Relaxed structures from a DFT study of C on O's site in Ga2O3 (C2/m)

They can include metastable forms and reference structures, such as a clean host or a free molecule. Learned potentials proposed many of the starting structures, and made any amorphous part.

A periodic cell (CGa68O101, charge +3, net moment 1 μB), relaxed in HSE06:
170
Lattice="-3.3507 -4.5598 -11.2842 -1.3888 -12.1593 5.641 -10.8679 6.0797 -5.6454" pbc="T T T"
Ga -13.53 -1.511 -15.253
Ga -13.53 1.53 -15.264
O -13.063 -4.554 -13.495
O -13.063 -1.517 -13.489
O -13.061 1.528 -13.498
Ga -10.157 -3.031 -12.938
Ga -10.16 0.006 -12.945
O -9.187 -4.566 -12.629
O -9.177 -1.512 -12.648
Ga -13.43 -6.064 -12.322
Ga -13.367 -3.046 -12.342
Ga -13.352 0.016 -12.34
O -5.368 -4.499 -11.749
O -11.516 -6.066 -11.631
O -11.5 -3.045 -11.637
O -11.502 -0.01 -11.648
O -7.376 -6.069 -11.041
O -13.586 -7.589 -10.926
O -13.579 -4.551 -10.938
O -7.436 -3.048 -10.935
O -13.586 -1.532 -10.947
Ga -5.469 -5.896 -10.475
Ga -5.567 -2.975 -10.251
Ga -11.654 -1.537 -10.255
Ga -11.694 -10.643 -10.229
Ga -11.724 -7.608 -10.241
Ga -11.698 -4.565 -10.237
Ga -11.683 1.513 -10.242
O -9.791 -7.636 -9.942
Ga -8.83 -6.11 -9.922
O -3.696 -6.083 -9.858
O -9.75 -4.579 -9.854
O -9.748 -1.544 -9.888
O -9.787 1.496 -9.894
Ga -8.792 -9.152 -9.606
Ga -8.741 -3.051 -9.598
Ga -8.774 -0.011 -9.622
O -12.031 -12.151 -9.067
O -12.023 -9.121 -9.081
O -12.022 -6.082 -9.086
O -5.913 -4.558 -9.145
O -12.016 -3.05 -9.085
O -5.923 -1.502 -9.07
O -12.036 -0.026 -9.106
O -12.014 3.034 -9.071
O -6.501 -7.126 -8.515
C -7.616 -6.739 -8.305
O -8.301 -12.165 -7.856
O -8.336 -9.119 -7.814
O -8.312 -3.061 -7.805
O -8.328 0.021 -7.842
Ga -5.447 -4.542 -7.359
Ga -11.524 -0.033 -7.362
Ga -5.447 -13.664 -7.306
Ga -5.485 -10.63 -7.334
Ga -11.564 -9.123 -7.312
Ga -11.569 -6.085 -7.32
Ga -11.55 -3.058 -7.317
Ga -5.445 -1.514 -7.299
Ga -11.547 3.038 -7.306
O -4.448 -9.116 -7.087
O -10.54 -7.59 -7.065
O -10.514 -4.589 -7.062
O -4.471 -12.132 -7.042
O -10.564 -10.631 -7.007
O -4.418 -6.044 -7.027
O -4.466 -3.044 -7.027
O -10.554 -1.545 -7.013
O -10.602 1.506 -6.979
O -10.595 4.568 -6.985
Ga -5.283 -7.582 -6.792
Ga -8.665 -13.681 -6.698
Ga -8.663 -10.688 -6.674
Ga -2.54 -3.035 -6.699
Ga -8.65 -1.472 -6.693
Ga -8.674 1.53 -6.663
Ga -8.743 -7.739 -6.491
Ga -8.726 -4.394 -6.474
O -6.832 -4.666 -6.094
O -6.784 -13.669 -6.006
O -6.789 -10.617 -5.999
O -12.896 -9.118 -6.011
O -12.898 -6.081 -6.033
O -6.787 -1.528 -5.991
O -6.788 1.526 -5.984
O -6.817 -7.624 -5.848
O -8.86 -6.082 -5.351
O -8.826 -12.156 -5.28
O -2.69 -4.559 -5.282
O -2.695 -1.53 -5.304
O -8.846 0.019 -5.27
O -8.852 3.045 -5.259
O -8.854 -9.152 -5.204
O -8.828 -2.996 -5.2
Ga -6.944 -12.148 -4.591
Ga -13.075 -7.614 -4.622
Ga -6.945 0.032 -4.584
Ga -6.954 3.05 -4.571
Ga -6.96 -9.135 -4.48
Ga -6.949 -6.08 -4.531
Ga -6.924 -2.983 -4.547
O -5.053 -15.201 -4.281
O -5.043 -12.157 -4.282
O -5.026 -9.098 -4.31
O -11.156 -7.606 -4.3
O -5.017 -6.108 -4.296
O -11.141 -4.546 -4.313
O -5.031 -3.056 -4.285
O -11.182 -1.496 -4.279
O -5.034 -0.003 -4.264
O -11.221 1.546 -4.227
Ga -4.062 -13.679 -3.986
Ga -4.057 -10.639 -3.997
Ga -10.199 -6.08 -3.98
Ga -4.034 -4.573 -3.994
Ga -4.038 -1.524 -4.021
Ga -10.186 0.016 -3.975
Ga -10.225 -9.14 -3.927
Ga -3.994 -7.613 -3.944
Ga -10.216 -3.01 -3.929
O -7.273 -4.543 -3.451
O -7.286 -10.652 -3.402
O -7.327 -7.581 -3.374
O -7.291 -1.487 -3.43
O -7.285 1.531 -3.418
O -3.553 -1.535 -2.253
O -3.59 -13.686 -2.22
O -3.593 -10.643 -2.228
O -9.745 -9.114 -2.173
O -3.572 -7.622 -2.191
O -9.735 -6.074 -2.214
O -3.593 -4.571 -2.2
O -9.704 -3.018 -2.186
O -3.587 1.54 -2.242
Ga -6.84 -4.546 -1.652
Ga -6.855 -1.502 -1.667
Ga -6.826 -10.644 -1.625
Ga -6.836 -7.595 -1.61
O -5.84 -12.165 -1.359
O -5.838 -9.115 -1.381
O -5.841 -6.063 -1.37
O -11.952 -4.531 -1.399
O -5.848 -3.021 -1.372
Ga -3.921 0.025 -1.152
Ga -3.924 -12.165 -1.075
Ga -3.928 -9.149 -1.051
Ga -3.95 -6.115 -1.075
Ga -3.934 -3.039 -1.099
Ga -10.06 -7.587 -1.03
Ga -10.058 -4.55 -1.045
O -2.023 -9.141 -0.375
O -2.035 -6.127 -0.44
O -8.183 -4.563 -0.367
O -8.186 -7.592 -0.338
O -2.009 -3.036 -0.267
O -4.087 -10.642 0.339
O -4.085 -7.595 0.353
O -10.239 -6.079 0.362
O -4.045 -4.497 0.417
Ga -2.141 -4.73 0.833
Ga -2.2 -10.648 1.015
Ga -2.219 -7.648 1.047
O -6.425 -9.115 1.356
O -6.417 -6.093 1.367
Ga -5.437 -10.634 1.624
Ga -5.427 -7.612 1.659
O -2.522 -12.163 2.161
O -2.543 -9.139 2.198
O -2.558 -6.058 2.16
Ga -2.031 -12.131 3.908

A periodic cell (CGa68O101, charge +1, net moment 1 μB), relaxed in HSE06:
170
Lattice="-3.3507 -4.5598 -11.2842 -1.3888 -12.1593 5.641 -10.8679 6.0797 -5.6454" pbc="T T T"
Ga -13.549 -1.505 -15.26
Ga -13.561 1.515 -15.259
O -13.089 -4.539 -13.499
O -13.073 -1.508 -13.495
O -13.064 1.528 -13.495
Ga -10.177 -3.042 -12.951
Ga -10.175 -0.006 -12.948
O -9.187 -4.564 -12.683
O -9.19 -1.525 -12.659
Ga -13.424 -6.066 -12.34
Ga -13.412 -3.026 -12.34
Ga -13.375 0.017 -12.328
O -11.535 -6.069 -11.666
O -5.386 -4.533 -11.674
O -11.522 -3.037 -11.658
O -11.512 -0.008 -11.648
O -7.427 -6.06 -11.036
O -13.578 -7.595 -10.934
O -13.583 -4.548 -10.943
O -7.444 -3.033 -10.939
O -13.578 -1.531 -10.933
Ga -5.61 -5.938 -10.28
Ga -11.691 -4.569 -10.257
Ga -5.553 -2.967 -10.256
Ga -11.667 -1.541 -10.256
Ga -11.705 -10.648 -10.227
Ga -11.707 -7.613 -10.248
Ga -11.669 1.521 -10.236
O -9.809 -7.634 -10.002
O -9.779 -4.571 -9.945
O -9.759 -1.541 -9.902
O -9.766 1.511 -9.902
O -3.744 -6.091 -9.83
Ga -8.799 -6.098 -9.737
Ga -8.803 -9.127 -9.606
Ga -8.768 -3.068 -9.62
Ga -8.778 -0.013 -9.629
O -12.039 -12.166 -9.073
O -12.033 -9.128 -9.076
O -12.03 -6.086 -9.093
O -5.886 -4.453 -9.098
O -12.015 -3.057 -9.086
O -5.904 -1.479 -9.077
O -12.019 -0.02 -9.104
O -12.01 3.034 -9.055
O -6.495 -6.972 -8.542
C -7.779 -6.542 -8.16
O -8.313 -12.192 -7.855
O -8.296 -9.238 -7.852
O -8.315 -3.067 -7.836
O -8.346 0.005 -7.846
Ga -11.525 -0.041 -7.356
Ga -5.438 -13.663 -7.306
Ga -5.473 -10.611 -7.332
Ga -11.547 -9.125 -7.307
Ga -11.553 -6.109 -7.323
Ga -5.427 -4.523 -7.323
Ga -11.532 -3.085 -7.32
Ga -5.431 -1.501 -7.307
Ga -11.578 3.036 -7.274
O -4.484 -9.069 -7.096
O -10.529 -7.608 -7.059
Ga -5.42 -7.523 -7.067
O -10.498 -4.612 -7.078
O -4.468 -12.127 -7.04
O -10.578 -10.652 -7.009
O -4.412 -6.021 -6.969
O -4.438 -3.014 -7.01
O -10.558 -1.557 -7.021
O -10.612 1.503 -6.977
O -10.608 4.557 -6.97
Ga -8.673 -13.694 -6.697
Ga -8.666 -10.686 -6.679
Ga -8.608 -7.66 -6.697
Ga -2.523 -3.033 -6.689
Ga -8.651 -1.511 -6.697
Ga -8.681 1.522 -6.683
Ga -8.645 -4.495 -6.568
O -6.777 -13.671 -6.009
O -6.77 -10.647 -5.994
O -12.887 -9.119 -6.001
O -12.882 -6.083 -6.021
O -6.764 -4.567 -6.011
O -12.88 -3.065 -6.022
O -6.779 -1.514 -6.008
O -6.793 1.524 -6.001
O -6.731 -7.63 -5.81
O -8.828 -12.16 -5.284
O -8.824 -9.117 -5.275
O -8.817 -6.049 -5.302
O -2.68 -4.547 -5.265
O -8.821 -3.025 -5.259
O -2.68 -1.519 -5.287
O -8.849 0.012 -5.278
O -8.865 3.038 -5.267
Ga -6.932 -12.136 -4.6
Ga -13.058 -7.612 -4.597
Ga -6.917 -3.027 -4.577
Ga -6.946 0.008 -4.596
Ga -6.959 3.039 -4.585
Ga -6.95 -9.12 -4.526
Ga -6.945 -6.095 -4.524
O -5.032 -15.188 -4.279
O -5.025 -12.162 -4.269
O -5.022 -9.128 -4.259
O -11.147 -7.601 -4.287
O -11.14 -4.553 -4.308
O -5.017 -3.045 -4.271
O -11.165 -1.509 -4.289
O -5.03 -0.004 -4.277
O -5.019 -6.081 -4.229
O -11.226 1.543 -4.234
Ga -4.036 -13.68 -3.977
Ga -4.037 -10.647 -3.98
Ga -10.169 -9.124 -3.981
Ga -4.031 -7.611 -3.972
Ga -10.168 -6.078 -3.994
Ga -4.023 -4.56 -3.972
Ga -10.181 -3.026 -3.971
Ga -4.029 -1.519 -4.004
Ga -10.189 0.016 -3.984
O -7.293 -10.639 -3.415
O -7.331 -7.596 -3.362
O -7.284 -4.552 -3.43
O -7.29 -1.514 -3.446
O -7.292 1.519 -3.438
O -3.569 -13.679 -2.208
O -3.572 -10.647 -2.21
O -9.752 -9.121 -2.195
O -3.581 -7.618 -2.203
O -9.75 -6.082 -2.209
O -3.573 -4.559 -2.182
O -9.726 -3.029 -2.205
O -3.539 -1.536 -2.241
O -3.578 1.52 -2.23
Ga -6.842 -1.515 -1.672
Ga -6.825 -10.637 -1.642
Ga -6.834 -7.603 -1.608
Ga -6.842 -4.555 -1.646
O -5.827 -12.15 -1.365
O -5.833 -9.12 -1.361
O -5.845 -6.072 -1.356
O -11.971 -4.545 -1.385
O -5.843 -3.035 -1.399
Ga -3.91 -12.163 -1.055
Ga -3.917 -9.141 -1.052
Ga -3.952 -6.111 -1.078
Ga -10.07 -4.559 -1.052
Ga -3.942 -3.028 -1.061
Ga -3.923 0.005 -1.108
Ga -10.073 -7.598 -1.043
O -2.032 -6.138 -0.434
O -8.2 -4.582 -0.375
O -8.194 -7.606 -0.343
O -2.034 -3.053 -0.237
O -4.077 -10.643 0.355
O -4.083 -7.604 0.358
O -10.255 -6.098 0.371
O -4.062 -4.532 0.401
Ga -2.163 -4.726 0.841
Ga -2.188 -10.657 1.032
Ga -2.206 -7.653 1.041
O -6.427 -9.121 1.361
O -6.43 -6.091 1.358
Ga -5.433 -10.637 1.638
Ga -5.435 -7.603 1.66
O -2.52 -12.165 2.192
O -2.534 -9.139 2.199
O -2.533 -6.074 2.157
Ga -2.075 -12.149 3.963

A periodic cell (CGa68O101, charge +2), relaxed in HSE06:
170
Lattice="-3.3507 -4.5598 -11.2842 -1.3888 -12.1593 5.641 -10.8679 6.0797 -5.6454" pbc="T T T"
Ga -13.526 1.511 -15.256
O -13.047 -4.553 -13.508
O -13.011 -1.494 -13.502
O -13.09 1.524 -13.465
Ga -10.16 -3.069 -12.965
Ga -10.343 -0.138 -12.933
O -9.177 -4.575 -12.667
O -9.207 -1.515 -12.635
Ga -13.482 -0.016 -12.352
Ga -13.354 -6.085 -12.344
Ga -13.36 -3.035 -12.346
O -11.504 -3.028 -11.66
O -11.5 -6.085 -11.646
O -5.39 -4.562 -11.646
O -11.595 0.038 -11.604
O -13.536 -7.625 -10.908
O -7.441 -6.09 -10.928
O -13.541 -4.559 -10.934
O -7.434 -3.035 -10.934
O -13.563 -1.496 -10.916
Ga -11.689 -10.646 -10.263
Ga -11.668 -7.602 -10.238
Ga -5.559 -6.086 -10.233
Ga -11.674 -4.572 -10.233
Ga -5.543 -3.049 -10.245
Ga -11.683 -1.543 -10.231
Ga -12.031 1.532 -10.202
O -9.773 -7.617 -9.903
O -3.646 -6.087 -9.901
O -9.77 -4.588 -9.917
O -9.772 -1.586 -9.938
Ga -8.796 -9.139 -9.65
Ga -8.759 -0.089 -9.725
Ga -8.777 -6.102 -9.628
Ga -8.766 -3.088 -9.629
O -11.999 -12.138 -9.055
O -5.918 -7.612 -9.081
O -12.017 -6.095 -9.069
O -5.915 -4.564 -9.09
O -12.031 -3.045 -9.08
O -5.892 -1.526 -9.089
O -11.919 0.038 -9.084
O -11.939 3.021 -9.074
O -11.996 -9.158 -9.037
O -8.405 -12.134 -7.855
O -8.32 -3.05 -7.855
O -8.378 0.013 -7.941
O -8.423 -9.167 -7.845
O -8.35 -6.103 -7.843
Ga -5.279 -10.639 -7.336
Ga -11.739 -8.996 -7.275
Ga -5.449 -7.608 -7.312
Ga -11.567 -6.057 -7.293
Ga -5.484 -4.559 -7.313
Ga -11.574 -3.036 -7.302
Ga -5.463 -1.506 -7.311
Ga -11.546 0.009 -7.273
Ga -11.55 3.047 -7.269
O -10.554 1.529 -7.057
O -4.38 -12.186 -7.019
O -4.387 -9.081 -7.03
O -10.611 -7.611 -6.971
O -4.487 -6.077 -7.028
O -10.58 -4.55 -7.01
O -4.499 -3.036 -7.02
O -10.58 -1.52 -7.03
O -10.578 4.571 -7.016
Ga -8.641 -13.689 -6.694
Ga -8.337 -10.653 -6.702
Ga -8.666 -7.609 -6.687
Ga -8.674 -4.562 -6.691
Ga -2.629 -3.019 -6.697
Ga -8.673 -1.513 -6.729
Ga -8.648 1.52 -6.741
O -10.868 -10.638 -6.399
O -6.782 1.529 -6.051
O -6.746 -13.689 -6.021
O -6.608 -10.644 -6.015
O -6.78 -7.615 -6.016
O -12.918 -6.084 -6.001
O -6.803 -4.567 -6.002
O -6.81 -1.494 -6.031
O -12.999 -9.147 -5.95
O -8.71 -12.16 -5.326
O -8.735 -9.145 -5.307
O -8.846 -6.094 -5.277
O -2.873 -4.554 -5.267
O -8.846 -3.035 -5.289
O -2.724 -1.526 -5.262
O -8.832 0.018 -5.329
O -8.819 3.052 -5.306
C -10.766 -10.634 -5.104
Ga -6.864 -12.188 -4.573
Ga -6.884 -9.106 -4.562
Ga -13.1 -7.559 -4.579
Ga -6.979 -6.088 -4.597
Ga -6.998 -3.027 -4.597
Ga -6.957 0.005 -4.618
Ga -6.938 3.032 -4.628
O -5.024 -15.203 -4.256
O -4.977 -12.174 -4.261
O -4.992 -9.121 -4.267
O -11.185 -7.522 -4.277
O -5.081 -6.112 -4.266
O -11.174 -4.526 -4.263
O -5.1 -3.002 -4.273
O -11.155 -1.498 -4.273
O -5.051 0.013 -4.282
O -11.147 1.529 -4.285
Ga -10.178 -9.02 -4.066
Ga -4.01 -13.699 -3.973
Ga -4.002 -10.642 -3.981
Ga -4.034 -7.593 -3.974
Ga -10.175 -6.025 -3.965
Ga -10.172 -3.016 -3.974
Ga -4.077 -1.506 -3.978
Ga -10.147 0.012 -4.003
Ga -10.155 3.042 -3.995
Ga -4.213 -4.551 -3.943
O -7.228 -10.649 -3.455
O -7.286 1.531 -3.454
O -7.297 -7.608 -3.429
O -7.29 -4.562 -3.436
O -7.319 -1.5 -3.446
O -9.772 -9.124 -2.287
O -3.552 -13.695 -2.191
O -3.567 -10.636 -2.202
O -3.561 -7.58 -2.205
O -9.698 -6.076 -2.197
O -3.592 -4.554 -2.222
O -9.678 -3.051 -2.207
O -3.58 -1.526 -2.215
O -3.603 1.528 -2.212
Ga -6.795 -10.636 -1.674
Ga -6.819 -7.596 -1.661
Ga -6.84 -4.562 -1.66
Ga -6.824 -1.528 -1.68
O -5.827 -12.168 -1.38
O -5.822 -9.11 -1.376
O -5.841 -6.075 -1.36
O -11.947 -4.566 -1.373
O -5.842 -3.047 -1.38
Ga -3.914 -9.11 -1.054
Ga -10.059 -7.603 -1.067
Ga -3.916 -0.005 -1.054
Ga -3.924 -12.149 -1.048
Ga -3.925 -6.073 -1.045
Ga -10.048 -4.56 -1.038
Ga -3.931 -3.036 -1.047
O -2.041 -9.108 -0.356
O -8.171 -7.612 -0.367
O -2.034 -6.065 -0.361
O -2.041 -3.046 -0.362
O -8.159 -4.571 -0.337
O -4.091 -10.633 0.36
O -4.087 -7.586 0.363
O -10.213 -6.088 0.378
O -4.093 -4.569 0.36
Ga -2.198 -4.558 1.047
Ga -2.216 -10.618 1.058
Ga -2.199 -7.591 1.05
O -6.429 -9.122 1.364
O -6.448 -6.093 1.404
Ga -5.435 -10.64 1.65
Ga -5.444 -7.606 1.63
O -2.569 -12.14 2.219
O -2.554 -9.099 2.215
O -2.532 -6.072 2.22
Ga -2.087 -12.149 3.988
Ga -2.053 -9.123 3.977

A periodic cell (CGa68O101), relaxed in HSE06:
170
Lattice="-3.3507 -4.5598 -11.2842 -1.3888 -12.1593 5.641 -10.8679 6.0797 -5.6454" pbc="T T T"
Ga -13.523 1.512 -15.27
O -13.061 -4.568 -13.508
O -13.097 -1.544 -13.527
O -13.068 1.52 -13.496
Ga -10.176 -3.048 -12.951
Ga -10.232 -0.055 -12.896
O -9.185 -4.561 -12.66
O -9.186 -1.527 -12.639
Ga -13.424 -0.021 -12.36
Ga -13.384 -6.086 -12.338
Ga -13.398 -3.048 -12.342
O -5.388 -4.565 -11.654
O -11.522 -3.075 -11.66
O -11.609 -0.147 -11.711
O -11.509 -6.091 -11.648
O -13.549 -7.624 -10.91
O -7.437 -6.086 -10.92
O -13.564 -4.583 -10.931
O -7.432 -3.05 -10.923
O -13.593 -1.558 -10.932
C -9.741 1.521 -10.524
Ga -11.681 -10.643 -10.246
Ga -11.668 -7.608 -10.225
Ga -5.555 -6.086 -10.242
Ga -11.676 -4.572 -10.243
Ga -5.546 -3.049 -10.248
Ga -11.692 -1.539 -10.249
Ga -11.696 1.522 -10.226
O -9.762 -7.606 -9.909
O -3.646 -6.084 -9.92
O -9.766 -4.578 -9.911
O -9.781 -1.569 -9.913
Ga -8.829 0.013 -9.709
Ga -8.788 -9.13 -9.625
Ga -8.773 -6.088 -9.617
Ga -8.776 -3.057 -9.624
O -5.894 -7.612 -9.08
O -12.012 -6.094 -9.073
O -5.893 -4.567 -9.085
O -12.036 -3.059 -9.084
O -5.866 -1.534 -9.082
O -12.053 -0.023 -9.084
O -12.053 3.066 -9.083
O -11.964 -12.133 -9.039
O -11.954 -9.153 -9.029
O -8.361 0 -7.912
O -8.431 -12.116 -7.83
O -8.428 -9.163 -7.826
O -8.321 -6.089 -7.841
O -8.313 -3.05 -7.849
Ga -5.394 -10.655 -7.316
Ga -5.419 -7.605 -7.309
Ga -11.563 -6.068 -7.295
Ga -5.445 -4.56 -7.31
Ga -11.567 -3.04 -7.313
Ga -5.433 -1.515 -7.305
Ga -11.573 -0.008 -7.319
Ga -11.576 3.051 -7.319
Ga -11.619 -9.062 -7.246
O -10.572 1.523 -7.112
O -4.422 -12.179 -7.024
O -4.435 -9.127 -7.03
O -10.571 -7.59 -6.988
O -4.45 -6.075 -7.021
O -10.571 -4.553 -7.015
O -4.459 -3.043 -7.01
O -10.581 -1.522 -7.016
O -10.579 4.563 -7.013
Ga -8.652 -13.679 -6.68
Ga -8.65 -7.599 -6.672
Ga -8.662 -4.559 -6.682
Ga -2.562 -3.021 -6.706
Ga -8.665 -1.511 -6.727
Ga -8.658 1.518 -6.746
Ga -8.565 -10.64 -6.607
O -10.784 -10.639 -6.42
O -13 -8.967 -6.064
O -6.755 -13.699 -6.025
O -6.722 -10.644 -6.01
O -6.752 -7.584 -6.014
O -12.915 -6.043 -6.013
O -6.773 -4.554 -6.003
O -6.785 -1.507 -6.02
O -6.79 1.528 -6.029
O -8.751 -12.201 -5.294
O -8.749 -9.078 -5.29
O -8.817 -6.068 -5.273
O -2.68 -4.554 -5.28
O -8.824 -3.034 -5.284
O -2.734 -1.474 -5.279
O -8.831 0.011 -5.311
O -8.824 3.05 -5.297
Ga -6.917 -12.173 -4.581
Ga -6.914 -9.099 -4.575
Ga -13.084 -7.577 -4.604
Ga -6.926 -6.066 -4.597
Ga -6.943 -3.031 -4.6
Ga -6.952 0.009 -4.613
Ga -6.943 3.043 -4.601
O -5.026 -15.209 -4.284
O -5.018 -12.157 -4.292
O -5.018 -9.117 -4.269
O -11.17 -7.549 -4.265
O -5.015 -6.066 -4.268
O -11.156 -4.544 -4.266
O -5.03 -3.033 -4.27
O -11.155 -1.52 -4.273
O -5.048 0.015 -4.268
O -11.157 1.507 -4.325
Ga -10.217 -9.131 -4.065
Ga -4.049 -13.682 -3.997
Ga -4.032 -10.638 -3.985
Ga -4.038 -7.594 -3.977
Ga -10.162 -6.062 -3.975
Ga -4.025 -4.546 -3.983
Ga -10.158 -3.033 -3.981
Ga -4.056 -1.504 -3.979
Ga -10.162 -0.002 -4
Ga -10.181 3.029 -4.015
O -7.258 -10.636 -3.447
O -7.254 -7.579 -3.431
O -7.277 -4.55 -3.435
O -7.285 -1.509 -3.445
O -7.287 1.531 -3.444
O -9.748 -9.12 -2.266
O -3.625 -13.658 -2.225
O -3.594 -10.632 -2.208
O -3.596 -7.594 -2.198
O -9.692 -6.077 -2.199
O -3.589 -4.553 -2.201
O -9.694 -3.048 -2.205
O -3.595 -1.512 -2.205
O -3.592 1.531 -2.208
Ga -6.824 -10.63 -1.671
Ga -6.819 -7.589 -1.655
Ga -6.825 -4.553 -1.661
Ga -6.824 -1.517 -1.67
O -5.847 -12.149 -1.374
O -5.84 -9.111 -1.368
O -5.841 -6.069 -1.351
O -11.948 -4.571 -1.381
O -5.838 -3.035 -1.371
Ga -10.055 -7.613 -1.079
Ga -3.936 -12.15 -1.048
Ga -3.929 -9.117 -1.046
Ga -3.927 -6.075 -1.047
Ga -10.044 -4.565 -1.041
Ga -3.927 -3.033 -1.049
Ga -3.923 0.006 -1.048
O -2.039 -9.109 -0.365
O -8.169 -7.607 -0.36
O -2.039 -6.079 -0.366
O -2.039 -3.043 -0.366
O -8.156 -4.563 -0.344
O -4.096 -10.62 0.36
O -4.093 -7.593 0.37
O -10.205 -6.084 0.374
O -4.092 -4.563 0.37
Ga -2.202 -10.63 1.041
Ga -2.198 -7.6 1.04
Ga -2.204 -4.566 1.04
O -6.424 -9.119 1.368
O -6.432 -6.085 1.394
Ga -5.433 -10.636 1.657
Ga -5.439 -7.6 1.656
O -2.559 -12.139 2.205
O -2.551 -9.111 2.205
O -2.543 -6.085 2.206
Ga -2.086 -12.159 3.973
Ga -2.065 -9.133 3.971

A periodic cell (CGa68O101, charge -1, net moment 1 μB), relaxed in HSE06:
170
Lattice="-3.3507 -4.5598 -11.2842 -1.3888 -12.1593 5.641 -10.8679 6.0797 -5.6454" pbc="T T T"
Ga -13.522 1.511 -15.27
O -13.06 -4.569 -13.508
O -13.097 -1.544 -13.527
O -13.068 1.52 -13.495
Ga -10.179 -3.049 -12.95
Ga -10.231 -0.052 -12.896
O -9.186 -4.561 -12.66
O -9.186 -1.528 -12.639
Ga -13.424 -0.021 -12.36
Ga -13.386 -6.086 -12.338
Ga -13.399 -3.049 -12.343
O -5.388 -4.566 -11.652
O -11.523 -3.074 -11.658
O -11.609 -0.147 -11.708
O -11.511 -6.091 -11.646
O -13.552 -7.622 -10.912
O -7.439 -6.086 -10.922
O -13.567 -4.582 -10.932
O -7.433 -3.051 -10.922
O -13.595 -1.558 -10.933
C -9.741 1.52 -10.514
Ga -11.683 -10.644 -10.243
Ga -11.671 -7.608 -10.224
Ga -5.556 -6.086 -10.241
Ga -11.679 -4.572 -10.242
Ga -5.547 -3.049 -10.246
Ga -11.694 -1.539 -10.249
Ga -11.696 1.521 -10.226
O -9.764 -7.606 -9.907
O -3.648 -6.084 -9.919
O -9.768 -4.578 -9.909
O -9.784 -1.57 -9.91
Ga -8.829 0.011 -9.706
Ga -8.787 -9.13 -9.623
Ga -8.773 -6.089 -9.617
Ga -8.776 -3.058 -9.623
O -5.898 -7.611 -9.08
O -12.018 -6.093 -9.072
O -5.896 -4.567 -9.084
O -12.041 -3.059 -9.084
O -5.869 -1.535 -9.079
O -12.057 -0.023 -9.084
O -12.057 3.064 -9.083
O -11.971 -12.135 -9.039
O -11.961 -9.153 -9.029
O -8.358 -0.001 -7.91
O -8.427 -12.118 -7.828
O -8.424 -9.162 -7.824
O -8.319 -6.088 -7.841
O -8.311 -3.049 -7.849
Ga -5.401 -10.655 -7.315
Ga -5.422 -7.606 -7.309
Ga -11.565 -6.069 -7.294
Ga -5.447 -4.561 -7.31
Ga -11.57 -3.04 -7.313
Ga -5.435 -1.516 -7.303
Ga -11.576 -0.008 -7.319
Ga -11.578 3.05 -7.319
Ga -11.618 -9.066 -7.246
O -10.572 1.522 -7.117
O -4.424 -12.178 -7.024
O -4.437 -9.128 -7.03
O -10.572 -7.59 -6.988
O -4.451 -6.076 -7.021
O -10.572 -4.553 -7.015
O -4.459 -3.043 -7.009
O -10.582 -1.522 -7.017
O -10.58 4.562 -7.015
Ga -8.653 -13.68 -6.679
Ga -8.65 -7.598 -6.671
Ga -8.662 -4.559 -6.683
Ga -2.561 -3.021 -6.706
Ga -8.666 -1.512 -6.726
Ga -8.659 1.518 -6.745
Ga -8.571 -10.64 -6.606
O -10.78 -10.639 -6.413
O -12.999 -8.968 -6.062
O -6.756 -13.7 -6.021
O -6.726 -10.644 -6.006
O -6.752 -7.583 -6.011
O -12.916 -6.044 -6.012
O -6.774 -4.554 -6.002
O -6.785 -1.508 -6.018
O -6.79 1.526 -6.027
O -8.754 -12.204 -5.291
O -8.751 -9.076 -5.287
O -8.818 -6.068 -5.274
O -2.68 -4.555 -5.282
O -8.825 -3.034 -5.285
O -2.736 -1.475 -5.28
O -8.833 0.009 -5.313
O -8.827 3.048 -5.3
Ga -6.919 -12.174 -4.579
Ga -6.917 -9.1 -4.573
Ga -13.086 -7.578 -4.604
Ga -6.928 -6.066 -4.596
Ga -6.944 -3.032 -4.599
Ga -6.954 0.008 -4.611
Ga -6.946 3.042 -4.6
O -5.028 -15.209 -4.282
O -5.02 -12.157 -4.29
O -5.021 -9.118 -4.267
O -11.173 -7.549 -4.263
O -5.017 -6.066 -4.268
O -11.158 -4.545 -4.266
O -5.031 -3.034 -4.269
O -11.158 -1.521 -4.272
O -5.05 0.014 -4.267
O -11.159 1.506 -4.324
Ga -10.218 -9.13 -4.062
Ga -4.049 -13.683 -3.997
Ga -4.032 -10.639 -3.984
Ga -4.038 -7.594 -3.977
Ga -10.162 -6.063 -3.975
Ga -4.024 -4.546 -3.983
Ga -10.159 -3.034 -3.981
Ga -4.056 -1.504 -3.979
Ga -10.163 -0.003 -4
Ga -10.181 3.028 -4.015
O -7.262 -10.637 -3.445
O -7.256 -7.579 -3.43
O -7.281 -4.551 -3.435
O -7.289 -1.511 -3.445
O -7.293 1.529 -3.443
O -9.745 -9.12 -2.265
O -3.625 -13.658 -2.224
O -3.593 -10.633 -2.207
O -3.593 -7.595 -2.199
O -9.691 -6.078 -2.2
O -3.585 -4.554 -2.202
O -9.693 -3.048 -2.205
O -3.592 -1.513 -2.205
O -3.589 1.529 -2.207
Ga -6.826 -10.63 -1.669
Ga -6.821 -7.589 -1.653
Ga -6.828 -4.553 -1.661
Ga -6.827 -1.518 -1.669
O -5.848 -12.15 -1.374
O -5.84 -9.112 -1.369
O -5.84 -6.069 -1.351
O -11.949 -4.571 -1.382
O -5.838 -3.036 -1.372
Ga -10.055 -7.613 -1.079
Ga -3.936 -12.151 -1.047
Ga -3.929 -9.117 -1.046
Ga -3.927 -6.075 -1.047
Ga -10.044 -4.566 -1.042
Ga -3.928 -3.034 -1.049
Ga -3.924 0.005 -1.048
O -2.04 -9.111 -0.364
O -8.171 -7.608 -0.359
O -2.039 -6.08 -0.365
O -2.039 -3.043 -0.365
O -8.158 -4.564 -0.343
O -4.098 -10.622 0.359
O -4.094 -7.594 0.368
O -10.207 -6.085 0.372
O -4.093 -4.563 0.368
Ga -2.204 -10.631 1.042
Ga -2.201 -7.601 1.042
Ga -2.207 -4.567 1.042
O -6.427 -9.119 1.369
O -6.434 -6.085 1.397
Ga -5.433 -10.636 1.658
Ga -5.438 -7.601 1.658
O -2.563 -12.141 2.205
O -2.555 -9.113 2.205
O -2.549 -6.085 2.206
Ga -2.088 -12.159 3.973
Ga -2.068 -9.134 3.972
